Relaxed structures from a DFT study of these cases:
- tricarbonyl(1,3-cyclohexadiene)ruthenium adsorbed on a full inhibitor layer of acetic acid (bound by AcOH → C2H3O2* + ½ H2; 5.6 per nm²) on bare TiN(100)
- the reaction Ru(chd)(CO)3 → Ru(chd)(CO)2* + CO* (Ru(chd)(CO)3 = tricarbonyl(1,3-cyclohexadiene)ruthenium) at a full inhibitor layer of acetic acid (bound by AcOH → C2H3O2* + ½ H2; 5.6 per nm²) on bare TiN(100)
- the reaction Ru(chd)(CO)3 → C9H7O3Ru* + H* (by C-H scission, on the surface's metal atoms; Ru(chd)(CO)3 = tricarbonyl(1,3-cyclohexadiene)ruthenium) at a full inhibitor layer of acetic acid (bound by AcOH → C2H3O2* + ½ H2; 5.6 per nm²) on bare TiN(100)
- the reaction [C2H3O2]* + Ru(chd)(CO)3 → [C2H3O2]Ru(chd)(CO)2* + CO (Ru(chd)(CO)3 = tricarbonyl(1,3-cyclohexadiene)ruthenium) at a full inhibitor layer of acetic acid (bound by AcOH → C2H3O2* + ½ H2; 5.6 per nm²) on bare TiN(100)
- tricarbonyl(1,3-cyclohexadiene)ruthenium adsorbed on a full inhibitor layer of acetic acid (bound by AcOH → C2H3O2* + ½ H2; 5.6 per nm²), less one molecule per cell, on bare TiN(100)
- the reaction Ru(chd)(CO)3 → Ru(chd)(CO)2* + CO* (Ru(chd)(CO)3 = tricarbonyl(1,3-cyclohexadiene)ruthenium) at a full inhibitor layer of acetic acid (bound by AcOH → C2H3O2* + ½ H2; 5.6 per nm²), less one molecule per cell, on bare TiN(100)
- the reaction [C2H3O2]* + Ru(chd)(CO)3 → [C2H3O2]Ru(chd)(CO)2* + CO (Ru(chd)(CO)3 = tricarbonyl(1,3-cyclohexadiene)ruthenium) at a full inhibitor layer of acetic acid (bound by AcOH → C2H3O2* + ½ H2; 5.6 per nm²), less one molecule per cell, on bare TiN(100)

They can include metastable forms and reference structures, such as a clean host or a free molecule. Learned potentials proposed many of the starting structures, and made any amorphous part.

A slab (C29H38N80O23RuTi80), relaxed in r2SCAN+rVV10 with the first 80 atoms held:
251
Lattice="13.3585 0 0 0 13.3585 0 0 0 30" pbc="T T F"
N 0 0 6
N 6.679 0 6
Ti 4.676 0.668 6
Ti 11.355 0.668 6
N 2.672 1.336 6
N 9.351 1.336 6
Ti 0.668 2.004 6
Ti 7.347 2.004 6
N 5.343 2.672 6
N 12.023 2.672 6
Ti 3.34 3.34 6
Ti 10.019 3.34 6
N 1.336 4.008 6
N 8.015 4.008 6
Ti 6.011 4.676 6
Ti 12.691 4.676 6
N 4.008 5.343 6
N 10.687 5.343 6
Ti 2.004 6.011 6
Ti 8.683 6.011 6
N 0 6.679 6
N 6.679 6.679 6
Ti 4.676 7.347 6
Ti 11.355 7.347 6
N 2.672 8.015 6
N 9.351 8.015 6
Ti 0.668 8.683 6
Ti 7.347 8.683 6
N 5.343 9.351 6
N 12.023 9.351 6
Ti 3.34 10.019 6
Ti 10.019 10.019 6
N 1.336 10.687 6
N 8.015 10.687 6
Ti 6.011 11.355 6
Ti 12.691 11.355 6
N 4.008 12.023 6
N 10.687 12.023 6
Ti 2.004 12.691 6
Ti 8.683 12.691 6
Ti 0 0 8.112
Ti 6.679 0 8.112
N 4.676 0.668 8.112
N 11.355 0.668 8.112
Ti 2.672 1.336 8.112
Ti 9.351 1.336 8.112
N 0.668 2.004 8.112
N 7.347 2.004 8.112
Ti 5.343 2.672 8.112
Ti 12.023 2.672 8.112
N 3.34 3.34 8.112
N 10.019 3.34 8.112
Ti 1.336 4.008 8.112
Ti 8.015 4.008 8.112
N 6.011 4.676 8.112
N 12.691 4.676 8.112
Ti 4.008 5.343 8.112
Ti 10.687 5.343 8.112
N 2.004 6.011 8.112
N 8.683 6.011 8.112
Ti 0 6.679 8.112
Ti 6.679 6.679 8.112
N 4.676 7.347 8.112
N 11.355 7.347 8.112
Ti 2.672 8.015 8.112
Ti 9.351 8.015 8.112
N 0.668 8.683 8.112
N 7.347 8.683 8.112
Ti 5.343 9.351 8.112
Ti 12.023 9.351 8.112
N 3.34 10.019 8.112
N 10.019 10.019 8.112
Ti 1.336 10.687 8.112
Ti 8.015 10.687 8.112
N 6.011 11.355 8.112
N 12.691 11.355 8.112
Ti 4.008 12.023 8.112
Ti 10.687 12.023 8.112
N 2.004 12.691 8.112
N 8.683 12.691 8.112
Ti 4.678 0.673 10.225
Ti 11.352 0.661 10.23
Ti 0.661 2.007 10.224
Ti 7.359 1.993 10.226
N 5.348 2.671 10.25
Ti 3.34 3.346 10.222
Ti 10.022 3.339 10.229
Ti 6.012 4.675 10.208
Ti 12.691 4.677 10.24
Ti 2 6.011 10.227
Ti 8.683 6.005 10.223
N 6.675 6.679 10.25
Ti 11.361 7.343 10.225
Ti 4.665 7.357 10.221
Ti 0.669 8.688 10.226
Ti 7.346 8.678 10.225
Ti 3.34 10.024 10.233
Ti 10.011 10.012 10.223
Ti 6.013 11.356 10.219
Ti 12.69 11.355 10.218
Ti 2.01 12.699 10.22
Ti 8.683 12.686 10.24
N 0.001 0.001 10.254
N 2.672 1.344 10.254
N 9.356 1.331 10.264
N 12.021 2.671 10.258
N 1.335 4.008 10.259
N 8.016 4.002 10.252
N 4.007 5.348 10.251
N 10.688 5.343 10.26
N 0.002 6.68 10.261
N 2.667 8.02 10.258
N 9.351 8.008 10.254
N 5.342 9.353 10.254
N 12.02 9.35 10.251
N 1.339 10.692 10.255
N 8.014 10.684 10.257
N 4.009 12.026 10.253
N 10.683 12.017 10.259
N 6.681 13.357 10.26
N 6.011 4.676 12.237
N 6.011 11.355 12.249
N 12.692 11.354 12.247
N 11.367 0.633 12.301
N 4.666 0.705 12.288
N 0.646 1.992 12.29
N 7.365 1.974 12.291
N 3.37 3.358 12.296
N 10.007 3.362 12.292
N 2.017 5.991 12.295
N 8.652 5.993 12.295
N 4.658 7.377 12.286
N 11.377 7.358 12.293
N 7.353 8.646 12.287
N 0.656 8.718 12.294
N 9.99 9.994 12.286
N 2.032 12.715 12.282
Ti 9.365 1.319 12.385
Ti 2.68 1.36 12.364
Ti 5.352 2.681 12.354
Ti 12.02 2.673 12.37
Ti 1.34 4.004 12.375
Ti 8.011 4.003 12.357
N 12.692 4.678 12.366
Ti 4.011 5.35 12.355
Ti 10.686 5.349 12.376
Ti 0.009 6.679 12.378
Ti 6.667 6.672 12.354
Ti 2.662 8.034 12.374
Ti 9.343 7.991 12.363
Ti 5.337 9.356 12.363
Ti 12.024 9.354 12.353
N 3.34 10.03 12.364
Ti 1.341 10.705 12.367
Ti 8.009 10.671 12.367
Ti 4.009 12.036 12.36
Ti 10.682 12.002 12.375
N 8.682 12.68 12.378
Ti 0 13.351 12.36
Ti 6.681 13.353 12.375
O 9.703 1.535 14.404
O 2.519 1.668 14.396
O 11.726 2.515 14.376
O 5.688 2.808 14.377
O 1.501 3.675 14.386
O 7.701 3.811 14.378
O 4.317 5.537 14.371
O 10.495 5.665 14.387
O 6.331 6.538 14.383
O 0.324 6.87 14.39
O 9.476 7.671 14.398
O 2.337 7.872 14.39
O 5.681 9.475 14.383
O 11.838 9.626 14.368
O 7.716 10.432 14.385
O 1.207 11.054 14.383
O 10.835 11.638 14.392
O 4.279 12.247 14.375
O 0.197 13.062 14.381
O 6.298 13.234 14.398
C 6.737 3.224 14.948
C 10.71 2.048 14.967
C 1.962 2.651 14.967
C 5.29 6.099 14.951
C 9.97 6.657 14.969
C 1.328 7.376 14.968
C 6.736 9.871 14.953
C 11.266 10.591 14.952
C 0.772 12.092 14.957
C 5.245 12.819 14.957
O 8.631 12.772 16.274
C 6.867 2.959 16.42
C 5.178 6.285 16.437
C 6.855 9.629 16.431
C 11.051 10.465 16.433
C 0.985 12.198 16.439
C 5.093 13.048 16.435
H 7.302 1.96 16.517
C 10.735 2.089 16.468
C 1.783 2.58 16.455
C 9.922 6.597 16.47
C 1.339 7.356 16.469
H 4.537 0.624 16.551
H 0.816 2.101 16.638
H 4.632 7.22 16.599
H 7.409 8.694 16.558
H 10.007 10.172 16.573
H 1.946 12.699 16.583
H 11.224 1.176 16.821
H 11.315 2.945 16.809
H 9.212 5.817 16.756
H 1.824 6.428 16.785
H 2.559 1.974 16.917
H 9.726 2.117 16.871
H 5.891 2.952 16.904
H 1.754 3.579 16.886
H 7.535 3.675 16.892
H 4.603 5.475 16.881
H 10.901 6.305 16.851
H 6.16 6.37 16.897
H 0.323 7.362 16.858
H 9.613 7.549 16.894
H 1.915 8.196 16.855
H 5.874 9.52 16.889
H 11.699 9.7 16.857
H 7.423 10.432 16.897
H 1.039 11.211 16.894
H 11.197 11.424 16.928
H 4.509 12.245 16.883
H 0.211 12.805 16.905
H 6.057 13.156 16.926
C 8.718 12.842 17.41
H 8.923 10.069 18.746
H 6.658 11.09 19.118
Ru 8.909 12.905 19.327
C 8.518 1.416 19.413
C 10.808 13.01 19.372
O 11.953 13.026 19.437
O 8.3 2.538 19.508
C 8.79 10.704 19.617
C 7.491 11.289 19.782
H 10.621 10.121 20.553
C 9.581 10.292 20.84
C 7.406 12.272 20.796
H 6.505 12.856 20.94
H 9.201 9.33 21.205
C 8.632 12.526 21.496
C 9.49 11.359 21.941
H 8.634 0.025 22.162
H 10.483 11.726 22.205
H 9.066 10.931 22.858

A slab (C29H38N80O23RuTi80), relaxed in r2SCAN+rVV10 with the first 80 atoms held:
251
Lattice="13.3585 0 0 0 13.3585 0 0 0 30" pbc="T T F"
N 0 0 6
N 6.679 0 6
Ti 4.676 0.668 6
Ti 11.355 0.668 6
N 2.672 1.336 6
N 9.351 1.336 6
Ti 0.668 2.004 6
Ti 7.347 2.004 6
N 5.343 2.672 6
N 12.023 2.672 6
Ti 3.34 3.34 6
Ti 10.019 3.34 6
N 1.336 4.008 6
N 8.015 4.008 6
Ti 6.011 4.676 6
Ti 12.691 4.676 6
N 4.008 5.343 6
N 10.687 5.343 6
Ti 2.004 6.011 6
Ti 8.683 6.011 6
N 0 6.679 6
N 6.679 6.679 6
Ti 4.676 7.347 6
Ti 11.355 7.347 6
N 2.672 8.015 6
N 9.351 8.015 6
Ti 0.668 8.683 6
Ti 7.347 8.683 6
N 5.343 9.351 6
N 12.023 9.351 6
Ti 3.34 10.019 6
Ti 10.019 10.019 6
N 1.336 10.687 6
N 8.015 10.687 6
Ti 6.011 11.355 6
Ti 12.691 11.355 6
N 4.008 12.023 6
N 10.687 12.023 6
Ti 2.004 12.691 6
Ti 8.683 12.691 6
Ti 0 0 8.112
Ti 6.679 0 8.112
N 4.676 0.668 8.112
N 11.355 0.668 8.112
Ti 2.672 1.336 8.112
Ti 9.351 1.336 8.112
N 0.668 2.004 8.112
N 7.347 2.004 8.112
Ti 5.343 2.672 8.112
Ti 12.023 2.672 8.112
N 3.34 3.34 8.112
N 10.019 3.34 8.112
Ti 1.336 4.008 8.112
Ti 8.015 4.008 8.112
N 6.011 4.676 8.112
N 12.691 4.676 8.112
Ti 4.008 5.343 8.112
Ti 10.687 5.343 8.112
N 2.004 6.011 8.112
N 8.683 6.011 8.112
Ti 0 6.679 8.112
Ti 6.679 6.679 8.112
N 4.676 7.347 8.112
N 11.355 7.347 8.112
Ti 2.672 8.015 8.112
Ti 9.351 8.015 8.112
N 0.668 8.683 8.112
N 7.347 8.683 8.112
Ti 5.343 9.351 8.112
Ti 12.023 9.351 8.112
N 3.34 10.019 8.112
N 10.019 10.019 8.112
Ti 1.336 10.687 8.112
Ti 8.015 10.687 8.112
N 6.011 11.355 8.112
N 12.691 11.355 8.112
Ti 4.008 12.023 8.112
Ti 10.687 12.023 8.112
N 2.004 12.691 8.112
N 8.683 12.691 8.112
Ti 4.678 0.673 10.224
Ti 11.352 0.662 10.23
Ti 0.661 2.007 10.224
Ti 7.359 1.992 10.226
Ti 3.34 3.346 10.222
Ti 10.023 3.339 10.229
Ti 6.012 4.675 10.208
Ti 12.691 4.676 10.241
N 4.006 5.348 10.25
Ti 2 6.012 10.228
Ti 8.683 6.005 10.223
N 6.675 6.679 10.25
Ti 11.361 7.343 10.225
Ti 4.665 7.356 10.221
Ti 0.669 8.688 10.227
Ti 7.346 8.678 10.225
Ti 3.34 10.024 10.233
Ti 10.011 10.012 10.223
Ti 6.013 11.356 10.219
Ti 12.69 11.355 10.218
Ti 2.01 12.699 10.22
Ti 8.683 12.686 10.24
N 0.001 0.001 10.253
N 2.672 1.343 10.254
N 9.356 1.331 10.264
N 5.348 2.671 10.25
N 12.021 2.671 10.258
N 1.334 4.008 10.26
N 8.016 4.002 10.252
N 10.689 5.343 10.26
N 0.002 6.68 10.262
N 2.667 8.02 10.258
N 9.351 8.008 10.254
N 5.342 9.353 10.254
N 12.02 9.35 10.251
N 1.338 10.692 10.255
N 8.013 10.684 10.257
N 4.009 12.026 10.253
N 10.683 12.017 10.259
N 6.681 13.357 10.26
N 6.011 4.676 12.237
N 12.691 11.354 12.247
N 11.368 0.633 12.3
N 4.667 0.704 12.286
N 0.647 1.992 12.293
N 7.365 1.973 12.292
N 3.371 3.358 12.293
N 10.007 3.362 12.293
N 2.017 5.992 12.295
N 8.652 5.993 12.296
N 4.657 7.377 12.287
N 11.377 7.358 12.291
N 7.353 8.645 12.288
N 0.656 8.718 12.294
N 9.99 9.994 12.287
N 6.011 11.355 12.25
N 2.032 12.715 12.283
Ti 9.364 1.319 12.386
Ti 2.678 1.358 12.363
Ti 5.354 2.681 12.354
Ti 12.02 2.674 12.371
Ti 1.338 4.002 12.375
Ti 8.012 4.004 12.356
N 12.693 4.677 12.37
Ti 10.686 5.349 12.377
Ti 4.01 5.35 12.353
Ti 0.01 6.678 12.38
Ti 6.666 6.671 12.355
Ti 2.662 8.034 12.373
Ti 9.342 7.991 12.363
Ti 5.336 9.356 12.362
Ti 12.024 9.355 12.353
N 3.34 10.031 12.363
Ti 1.341 10.705 12.367
Ti 8.009 10.671 12.367
Ti 4.01 12.035 12.36
Ti 10.682 12.002 12.374
N 8.682 12.679 12.377
Ti 0.001 13.352 12.36
Ti 6.681 13.352 12.375
O 9.708 1.52 14.403
O 2.558 1.681 14.391
O 11.727 2.507 14.374
O 5.689 2.812 14.384
O 1.541 3.688 14.389
O 7.704 3.81 14.373
O 4.315 5.533 14.371
O 10.507 5.671 14.386
O 6.327 6.537 14.383
O 0.32 6.879 14.39
O 9.489 7.678 14.398
O 2.334 7.879 14.393
O 5.678 9.476 14.382
O 11.839 9.629 14.374
O 7.714 10.43 14.387
O 1.206 11.052 14.383
O 10.834 11.64 14.391
O 4.276 12.251 14.375
O 0.199 13.06 14.38
O 6.295 13.239 14.398
C 6.744 3.223 14.949
C 10.727 2.013 14.967
C 2.086 2.706 14.966
C 5.285 6.098 14.95
C 10.012 6.677 14.969
C 1.314 7.406 14.968
C 6.733 9.872 14.952
C 11.265 10.595 14.954
C 0.772 12.091 14.956
C 5.239 12.829 14.957
O 8.614 12.757 16.282
C 6.891 2.953 16.418
C 5.174 6.296 16.435
C 6.844 9.626 16.43
C 11.044 10.474 16.435
C 0.989 12.196 16.438
C 5.078 13.071 16.432
H 4.488 0.626 16.539
H 7.337 1.957 16.503
C 10.781 1.98 16.467
C 2.228 2.777 16.46
C 10.081 6.675 16.47
C 1.258 7.472 16.468
H 4.753 7.293 16.59
H 7.317 8.647 16.555
H 10.003 10.168 16.571
H 1.998 12.593 16.579
H 3.249 3.106 16.674
H 11.148 0.994 16.763
H 11.469 2.735 16.838
H 9.703 5.724 16.849
H 11.132 6.747 16.759
H 0.359 8.018 16.757
H 2.088 1.792 16.903
H 9.787 2.113 16.889
H 5.924 2.935 16.917
H 1.528 3.495 16.88
H 7.561 3.673 16.884
H 4.498 5.564 16.874
H 6.155 6.26 16.906
H 1.171 6.459 16.863
H 9.525 7.508 16.894
H 2.14 7.963 16.871
H 5.859 9.595 16.893
H 11.696 9.719 16.868
H 7.476 10.38 16.894
H 0.947 11.213 16.903
H 11.176 11.437 16.926
H 4.523 12.252 16.888
H 0.276 12.881 16.893
H 6.038 13.216 16.921
C 8.694 12.829 17.418
H 8.902 10.054 18.765
H 6.629 11.069 19.09
Ru 8.865 12.893 19.335
C 8.479 1.404 19.42
C 10.764 12.99 19.404
O 8.262 2.527 19.512
O 11.908 12.993 19.488
C 8.751 10.692 19.631
C 7.448 11.272 19.771
H 10.57 10.128 20.6
C 7.339 12.258 20.779
C 9.525 10.289 20.869
H 6.433 12.839 20.903
H 9.148 9.324 21.228
C 8.55 12.519 21.502
C 9.403 11.358 21.966
H 8.534 0.019 22.167
H 10.389 11.729 22.252
H 8.961 10.928 22.872

A slab (C27H35N80O21RuTi80), relaxed in r2SCAN+rVV10 with the first 80 atoms held:
244
Lattice="13.3585 0 0 0 13.3585 0 0 0 27.5" pbc="T T F"
N 0 0 6
N 6.679 0 6
Ti 4.676 0.668 6
Ti 11.355 0.668 6
N 2.672 1.336 6
N 9.351 1.336 6
Ti 0.668 2.004 6
Ti 7.347 2.004 6
N 5.343 2.672 6
N 12.023 2.672 6
Ti 3.34 3.34 6
Ti 10.019 3.34 6
N 1.336 4.008 6
N 8.015 4.008 6
Ti 6.011 4.676 6
Ti 12.691 4.676 6
N 4.008 5.343 6
N 10.687 5.343 6
Ti 2.004 6.011 6
Ti 8.683 6.011 6
N 0 6.679 6
N 6.679 6.679 6
Ti 4.676 7.347 6
Ti 11.355 7.347 6
N 2.672 8.015 6
N 9.351 8.015 6
Ti 0.668 8.683 6
Ti 7.347 8.683 6
N 5.343 9.351 6
N 12.023 9.351 6
Ti 3.34 10.019 6
Ti 10.019 10.019 6
N 1.336 10.687 6
N 8.015 10.687 6
Ti 6.011 11.355 6
Ti 12.691 11.355 6
N 4.008 12.023 6
N 10.687 12.023 6
Ti 2.004 12.691 6
Ti 8.683 12.691 6
Ti 0 0 8.112
Ti 6.679 0 8.112
N 4.676 0.668 8.112
N 11.355 0.668 8.112
Ti 2.672 1.336 8.112
Ti 9.351 1.336 8.112
N 0.668 2.004 8.112
N 7.347 2.004 8.112
Ti 5.343 2.672 8.112
Ti 12.023 2.672 8.112
N 3.34 3.34 8.112
N 10.019 3.34 8.112
Ti 1.336 4.008 8.112
Ti 8.015 4.008 8.112
N 6.011 4.676 8.112
N 12.691 4.676 8.112
Ti 4.008 5.343 8.112
Ti 10.687 5.343 8.112
N 2.004 6.011 8.112
N 8.683 6.011 8.112
Ti 0 6.679 8.112
Ti 6.679 6.679 8.112
N 4.676 7.347 8.112
N 11.355 7.347 8.112
Ti 2.672 8.015 8.112
Ti 9.351 8.015 8.112
N 0.668 8.683 8.112
N 7.347 8.683 8.112
Ti 5.343 9.351 8.112
Ti 12.023 9.351 8.112
N 3.34 10.019 8.112
N 10.019 10.019 8.112
Ti 1.336 10.687 8.112
Ti 8.015 10.687 8.112
N 6.011 11.355 8.112
N 12.691 11.355 8.112
Ti 4.008 12.023 8.112
Ti 10.687 12.023 8.112
N 2.004 12.691 8.112
N 8.683 12.691 8.112
Ti 11.353 0.648 10.245
Ti 4.672 0.672 10.221
N 9.356 1.332 10.245
Ti 0.678 2.001 10.225
Ti 7.352 1.994 10.223
N 5.346 2.672 10.246
N 12.022 2.671 10.245
Ti 3.34 3.349 10.221
Ti 10.009 3.348 10.243
Ti 6.019 4.675 10.212
Ti 12.695 4.692 10.247
Ti 2 6.012 10.227
Ti 8.684 6.002 10.225
Ti 11.359 7.34 10.228
Ti 4.665 7.356 10.222
Ti 0.667 8.684 10.227
Ti 7.344 8.677 10.221
Ti 3.342 10.025 10.232
Ti 10.015 10.018 10.222
N 1.339 10.69 10.25
Ti 6.012 11.355 10.216
Ti 12.691 11.358 10.218
Ti 2.008 12.699 10.223
Ti 8.681 12.682 10.238
N 0.001 0.001 10.256
N 2.675 1.343 10.253
N 1.333 4.009 10.26
N 8.015 4.001 10.255
N 4.009 5.348 10.251
N 10.688 5.342 10.265
N 0.002 6.683 10.263
N 6.675 6.679 10.251
N 2.668 8.02 10.258
N 9.351 8.009 10.252
N 5.342 9.353 10.255
N 12.021 9.35 10.255
N 8.013 10.682 10.253
N 4.009 12.026 10.255
N 10.684 12.017 10.258
N 6.679 13.357 10.254
Ti 12.02 2.673 12.234
N 6.011 4.675 12.242
N 6.011 11.356 12.247
N 12.69 11.356 12.247
N 4.669 0.702 12.283
Ti 9.355 1.312 12.288
N 0.645 1.994 12.308
N 7.356 1.974 12.287
Ti 5.355 2.675 12.346
N 3.369 3.359 12.288
N 2.017 5.993 12.293
N 8.65 5.99 12.29
N 4.66 7.377 12.287
N 11.376 7.36 12.297
N 7.353 8.648 12.281
N 0.656 8.717 12.294
N 9.989 9.995 12.285
Ti 1.347 10.697 12.348
N 2.035 12.713 12.288
N 11.364 0.665 12.38
Ti 2.671 1.359 12.362
N 10.022 3.336 12.37
Ti 1.34 4.005 12.373
Ti 8.014 3.989 12.366
N 12.69 4.672 12.39
Ti 4.014 5.347 12.353
Ti 10.682 5.349 12.383
Ti 0.007 6.681 12.384
Ti 6.669 6.667 12.354
Ti 2.665 8.03 12.371
Ti 9.344 8.005 12.355
Ti 5.341 9.358 12.366
Ti 12.022 9.358 12.363
N 3.344 10.03 12.359
Ti 8.012 10.677 12.364
Ti 4.013 12.042 12.366
Ti 10.685 12.012 12.373
N 8.678 12.677 12.36
Ti -0.001 13.349 12.363
Ti 6.677 13.352 12.363
O 2.604 1.71 14.405
O 5.646 2.831 14.378
O 1.596 3.722 14.398
O 7.673 3.807 14.392
O 4.307 5.555 14.38
O 10.419 5.685 14.406
O 6.319 6.559 14.393
O 0.324 6.894 14.401
O 9.413 7.695 14.373
O 2.338 7.894 14.389
O 5.694 9.494 14.389
O 11.814 9.65 14.377
O 7.72 10.467 14.377
O 1.233 10.992 14.371
O 10.791 11.651 14.396
O 4.306 12.27 14.385
O 0.226 12.999 14.387
O 6.334 13.241 14.386
O 9.398 1.314 14.624
H 11.775 3.586 14.945
C 5.249 6.179 14.95
C 2.238 2.786 14.959
C 6.661 3.307 14.962
C 9.802 6.64 14.955
C 1.309 7.444 14.971
C 6.734 9.931 14.959
C 11.196 10.592 14.955
C 0.793 12.018 14.954
C 5.279 12.839 14.957
H 12.989 1.385 15.439
C 9.879 1.539 15.648
C 12.11 3.376 15.959
C 12.758 2.122 16.201
H 3.622 3.507 16.336
H 0.204 4.867 16.285
C 2.65 3.007 16.385
C 5.048 6.536 16.394
C 9.458 6.522 16.41
H 4.508 7.487 16.399
C 10.883 10.412 16.41
C 0.954 12.093 16.445
C 5.159 13.091 16.432
H 4.704 0.72 16.544
C 6.684 3.26 16.463
H 11.938 5.433 16.518
H 8.368 6.536 16.489
C 1.273 7.559 16.469
C 6.827 9.786 16.451
H 9.929 9.88 16.456
C 12.595 4.588 16.715
H 7.388 8.87 16.654
H 1.583 12.956 16.676
H 7.3 2.409 16.765
H 9.839 5.598 16.83
H 0.251 7.496 16.835
H 1.746 8.491 16.776
H 1.415 11.187 16.83
H 2.766 2.063 16.916
H 5.685 3.121 16.87
H 1.951 3.661 16.901
H 7.147 4.159 16.863
H 4.433 5.792 16.898
H 1.85 6.732 16.891
H 5.996 6.672 16.909
H 5.839 9.696 16.898
H 11.642 9.803 16.899
H 7.379 10.621 16.88
H 10.761 11.371 16.907
H 13.336 12.249 16.908
H 4.508 12.354 16.9
H 6.139 13.111 16.905
H 9.844 7.382 16.959
Ru 10.815 2.053 17.22
C 12.969 1.837 17.575
H 13.357 0.881 17.898
C 9.646 3.293 18.076
C 12.705 4.29 18.215
C 10.281 0.534 18.256
C 12.49 2.817 18.497
H 0.333 4.581 18.601
O 9.021 4.019 18.709
H 11.977 4.876 18.782
O 9.947 12.989 18.881
H 12.489 2.534 19.545
